Relaxed structures: Pm-3m PdCu3(110) on R-3m NaInS2(10-14)

3 cells of PdCu3(110) on 2 of NaInS2(10-14), with [001] along [1-210]; the film is strained by +3.9% and +1.6% in the plane and −1.5% along its normal. The learned potential PET-MAD placed the film on the substrate, for up to three pairs of terminations. DFT then relaxed up to 6 Å on each side of the interface, with the rest of the substrate held and the rest of the film rigid, and the same atoms of each slab alone.

The interface (45 Cu, 14 In, 14 Na, 15 Pd and 28 S atoms), relaxed in r2SCAN+rVV10:
116
Lattice="3.8076 0 0 0 15.8037 0 0 0 43.2" pbc="T T F"
S 1.908 6.941 6.609
S 1.908 14.843 6.609
Na 0.003 4.764 6.769
Na 0.003 12.666 6.769
S 1.902 2.556 6.908
S 1.902 10.458 6.908
In 0.003 0.693 7.045
In 0.003 8.595 7.045
Na 1.904 6.601 9.518
Na 1.904 14.502 9.518
S 0 0.837 9.58
In 1.904 2.686 9.557
S 0 4.488 9.649
S 0 8.739 9.58
In 1.904 10.588 9.557
S 0 12.389 9.649
S 1.904 2.686 12.217
S 1.904 10.588 12.217
Na 0 0.563 12.315
In 0 4.514 12.315
Na 0 8.465 12.315
In 0 12.416 12.315
S 1.904 6.342 12.414
S 1.904 14.243 12.414
S 0 4.521 14.957
S 0 12.422 14.957
Na 1.904 2.398 15.055
In 1.904 6.348 15.055
Na 1.904 10.299 15.055
In 1.904 14.25 15.055
S 0 0.275 15.154
S 0 8.176 15.154
S 1.904 6.355 17.696
S 1.904 14.257 17.696
In 0 0.281 17.795
Na 0 4.232 17.795
In 0 8.183 17.795
Na 0 12.134 17.795
S 1.904 2.109 17.894
S 1.904 10.011 17.894
S 3.807 8.197 20.418
S 3.805 0.298 20.454
In 1.901 2.131 20.531
In 1.903 10.034 20.463
Na 1.901 6.083 20.574
S 3.806 11.862 20.643
Na 1.902 13.957 20.564
S 3.803 3.942 20.753
S 1.905 10.008 23.08
S 1.898 2.104 23.222
Na 3.8 0.026 23.322
Na 3.802 7.981 23.31
In 3.805 11.782 23.318
In 3.798 4.015 23.433
S 1.896 5.967 23.408
S 1.901 13.611 23.472
Cu 1.89 1.726 25.445
Pd 1.89 4.353 25.375
Cu 1.891 6.98 25.442
Cu 1.884 12.293 25.429
Pd 1.885 9.627 25.45
Pd 1.89 14.929 25.464
Cu 3.79 10.994 26.63
Cu 3.793 0.436 26.701
Cu 3.793 3.075 26.678
Cu 3.793 5.668 26.695
Cu 3.791 8.326 26.672
Cu 3.792 13.622 26.709
Pd 1.889 1.757 27.922
Cu 1.889 4.382 27.924
Pd 1.888 7.036 27.922
Cu 1.886 9.662 27.931
Pd 1.887 12.279 27.93
Cu 1.888 14.941 27.956
Cu 3.792 0.455 29.216
Cu 3.792 3.071 29.201
Cu 3.791 5.716 29.199
Cu 3.791 8.341 29.204
Cu 3.791 10.976 29.189
Cu 3.791 13.604 29.208
Cu 1.887 1.762 30.456
Pd 1.887 4.396 30.456
Cu 1.887 7.03 30.456
Pd 1.887 9.664 30.456
Cu 1.887 12.298 30.456
Pd 1.887 14.932 30.456
Cu 3.791 0.445 31.732
Cu 3.791 3.079 31.732
Cu 3.791 5.713 31.732
Cu 3.791 8.347 31.732
Cu 3.791 10.981 31.732
Cu 3.791 13.615 31.732
Pd 1.889 1.762 32.986
Cu 1.887 4.396 33.001
Pd 1.889 7.03 32.986
Cu 1.887 9.664 33.001
Pd 1.889 12.298 32.986
Cu 1.887 14.932 33.001
Cu 3.792 0.438 34.207
Cu 3.791 3.086 34.207
Cu 3.792 5.706 34.207
Cu 3.791 8.354 34.207
Cu 3.792 10.974 34.207
Cu 3.791 13.622 34.207
Cu 1.887 1.764 35.574
Pd 1.887 4.397 35.575
Cu 1.887 7.032 35.574
Pd 1.887 9.665 35.575
Cu 1.887 12.3 35.574
Pd 1.887 14.933 35.575
Cu 3.79 0.505 36.602
Cu 3.79 3.021 36.602
Cu 3.79 5.773 36.602
Cu 3.79 8.289 36.602
Cu 3.79 11.041 36.602
Cu 3.79 13.557 36.602

The strained slab of Pm-3m PdCu3(110) alone (45 Cu and 15 Pd atoms), relaxed in r2SCAN+rVV10:
60
Lattice="3.8076 0 0 0 15.8037 0 0 0 25.6" pbc="T T F"
Pd 1.884 4.398 7.24
Pd 1.884 9.666 7.24
Pd 1.884 14.934 7.24
Cu 1.884 1.764 7.279
Cu 1.884 7.032 7.279
Cu 1.884 12.3 7.279
Cu 3.788 0.449 8.423
Cu 3.788 3.082 8.423
Cu 3.788 5.717 8.423
Cu 3.788 8.35 8.423
Cu 3.788 10.985 8.423
Cu 3.788 13.618 8.423
Pd 1.885 1.766 9.729
Cu 1.884 4.401 9.709
Pd 1.885 7.034 9.729
Cu 1.884 9.668 9.709
Pd 1.885 12.302 9.729
Cu 1.884 14.936 9.709
Cu 3.788 0.449 10.976
Cu 3.788 3.084 10.976
Cu 3.788 5.717 10.976
Cu 3.788 8.352 10.976
Cu 3.788 10.985 10.976
Cu 3.788 13.62 10.976
Cu 1.885 1.766 12.227
Pd 1.885 4.4 12.227
Cu 1.885 7.034 12.227
Pd 1.885 9.668 12.227
Cu 1.885 12.302 12.227
Pd 1.885 14.936 12.227
Cu 3.788 0.449 13.503
Cu 3.788 3.083 13.503
Cu 3.788 5.717 13.503
Cu 3.788 8.351 13.503
Cu 3.788 10.985 13.503
Cu 3.788 13.619 13.503
Pd 1.885 1.766 14.757
Cu 1.884 4.4 14.772
Pd 1.885 7.033 14.757
Cu 1.884 9.668 14.772
Pd 1.885 12.301 14.757
Cu 1.884 14.936 14.772
Cu 3.789 0.442 15.978
Cu 3.788 3.09 15.978
Cu 3.789 5.71 15.978
Cu 3.788 8.358 15.978
Cu 3.789 10.978 15.978
Cu 3.788 13.626 15.978
Cu 1.884 1.768 17.345
Pd 1.884 4.401 17.346
Cu 1.884 7.036 17.345
Pd 1.884 9.669 17.346
Cu 1.884 12.304 17.345
Pd 1.884 14.937 17.346
Cu 3.787 0.509 18.374
Cu 3.787 3.025 18.373
Cu 3.787 5.777 18.374
Cu 3.787 8.293 18.373
Cu 3.787 11.045 18.374
Cu 3.787 13.561 18.373

The interface (45 Cu, 14 In, 14 Na, 15 Pd and 28 S atoms), relaxed in r2SCAN+rVV10:
116
Lattice="3.8076 0 0 0 15.8037 0 0 0 43.2" pbc="T T F"
S 1.908 6.941 6.629
S 1.908 14.843 6.629
Na 0.003 4.764 6.789
Na 0.003 12.666 6.789
S 1.902 2.556 6.928
S 1.902 10.458 6.928
In 0.003 0.693 7.065
In 0.003 8.595 7.065
Na 1.904 6.601 9.538
Na 1.904 14.502 9.538
S 0 0.837 9.6
In 1.904 2.686 9.577
S 0 8.739 9.6
In 1.904 10.588 9.577
S 0 4.488 9.669
S 0 12.389 9.669
S 1.904 2.686 12.236
S 1.904 10.588 12.236
Na 0 0.563 12.335
In 0 4.514 12.335
Na 0 8.465 12.335
In 0 12.416 12.335
S 1.904 6.342 12.434
S 1.904 14.243 12.434
S 0 4.521 14.976
S 0 12.422 14.976
Na 1.904 2.398 15.075
In 1.904 6.348 15.075
Na 1.904 10.299 15.075
In 1.904 14.25 15.075
S 0 0.275 15.174
S 0 8.176 15.174
S 1.904 6.355 17.716
S 1.904 14.257 17.716
In 0 0.281 17.815
Na 0 4.232 17.815
In 0 8.183 17.815
Na 0 12.134 17.815
S 1.904 2.109 17.914
S 1.904 10.011 17.914
S 0 0.29 20.436
S 0 8.186 20.431
In 1.904 2.134 20.504
In 1.904 10.037 20.518
Na 1.904 6.051 20.582
Na 1.903 13.938 20.601
S 0 3.937 20.779
S 0 11.827 20.811
S 1.903 2.042 23.146
Na 3.807 7.888 23.232
S 1.903 9.918 23.165
Na 3.807 15.798 23.261
In 3.807 3.868 23.515
S 1.903 5.843 23.47
S 1.903 13.756 23.471
In 3.807 11.733 23.591
Cu 1.903 1.753 25.384
Cu 1.903 4.386 25.384
Cu 1.903 7.021 25.403
Cu 1.903 9.524 25.389
Cu 1.903 12.428 25.407
Cu 1.903 14.913 25.412
Cu 3.806 3.079 26.438
Pd 3.806 10.981 26.419
Pd 3.807 0.435 26.543
Cu 3.806 8.32 26.509
Cu 3.806 13.61 26.54
Pd 3.806 5.693 26.553
Cu 1.903 1.767 27.795
Cu 1.903 4.385 27.817
Cu 1.903 7.035 27.816
Cu 1.903 9.663 27.791
Cu 1.903 12.262 27.818
Cu 1.903 14.93 27.821
Pd 3.806 3.07 29.03
Cu 3.806 10.968 29.012
Cu 3.806 0.438 29.061
Cu 3.806 5.711 29.06
Pd 3.806 8.348 29.05
Pd 3.806 13.605 29.06
Cu 1.903 1.756 30.301
Cu 1.903 4.39 30.301
Cu 1.903 7.024 30.301
Cu 1.903 9.658 30.301
Cu 1.903 12.292 30.301
Cu 1.903 14.926 30.301
Pd 3.806 0.439 31.577
Cu 3.806 3.073 31.577
Pd 3.806 5.707 31.577
Cu 3.806 8.341 31.577
Pd 3.806 10.975 31.577
Cu 3.806 13.609 31.577
Cu 1.902 1.756 32.826
Cu 1.902 4.39 32.826
Cu 1.902 7.024 32.826
Cu 1.902 9.658 32.826
Cu 1.902 12.292 32.826
Cu 1.902 14.926 32.826
Cu 3.805 0.438 34.093
Pd 0 3.072 34.081
Cu 3.805 5.706 34.093
Pd 0 8.34 34.081
Cu 3.805 10.974 34.093
Pd 0 13.608 34.081
Cu 1.903 1.754 35.392
Cu 1.902 4.387 35.391
Cu 1.903 7.022 35.392
Cu 1.902 9.655 35.391
Cu 1.903 12.29 35.392
Cu 1.902 14.923 35.391
Cu 3.806 3.068 36.539
Cu 3.806 8.336 36.539
Cu 3.806 13.604 36.539
Pd 3.806 0.435 36.577
Pd 3.806 5.703 36.577
Pd 3.806 10.971 36.577

The strained slab of Pm-3m PdCu3(110) alone (45 Cu and 15 Pd atoms), relaxed in r2SCAN+rVV10:
60
Lattice="3.8076 0 0 0 15.8037 0 0 0 25.6" pbc="T T F"
Cu 1.901 1.817 7.223
Cu 1.901 4.338 7.223
Cu 1.901 7.084 7.223
Cu 1.901 9.606 7.223
Cu 1.901 12.352 7.223
Cu 1.901 14.874 7.223
Pd 3.804 0.443 8.265
Cu 3.804 3.077 8.255
Pd 3.804 5.711 8.265
Cu 3.804 8.345 8.255
Pd 3.804 10.979 8.265
Cu 3.804 13.613 8.255
Cu 1.901 1.748 9.615
Cu 1.901 4.406 9.615
Cu 1.901 7.016 9.615
Cu 1.901 9.674 9.615
Cu 1.901 12.284 9.615
Cu 1.901 14.942 9.615
Cu 3.804 0.443 10.834
Pd 3.804 3.077 10.839
Cu 3.804 5.711 10.834
Pd 3.804 8.345 10.839
Cu 3.804 10.979 10.834
Pd 3.804 13.613 10.839
Cu 1.901 1.76 12.098
Cu 1.901 4.394 12.098
Cu 1.901 7.028 12.098
Cu 1.901 9.662 12.098
Cu 1.901 12.296 12.098
Cu 1.901 14.929 12.098
Pd 3.805 0.443 13.374
Cu 3.805 3.077 13.374
Pd 3.805 5.711 13.374
Cu 3.805 8.345 13.374
Pd 3.805 10.979 13.374
Cu 3.805 13.612 13.374
Cu 1.9 1.76 14.623
Cu 1.901 4.393 14.623
Cu 1.9 7.028 14.623
Cu 1.901 9.661 14.623
Cu 1.9 12.296 14.623
Cu 1.901 14.929 14.623
Cu 3.803 0.442 15.89
Pd 3.806 3.076 15.878
Cu 3.803 5.71 15.89
Pd 3.806 8.344 15.878
Cu 3.803 10.978 15.89
Pd 3.806 13.612 15.878
Cu 1.902 1.758 17.189
Cu 1.9 4.391 17.188
Cu 1.902 7.026 17.189
Cu 1.9 9.659 17.188
Cu 1.902 12.294 17.189
Cu 1.9 14.927 17.188
Cu 3.805 3.072 18.336
Cu 3.805 8.34 18.336
Cu 3.805 13.608 18.336
Pd 3.805 0.439 18.374
Pd 3.805 5.707 18.374
Pd 3.805 10.975 18.374
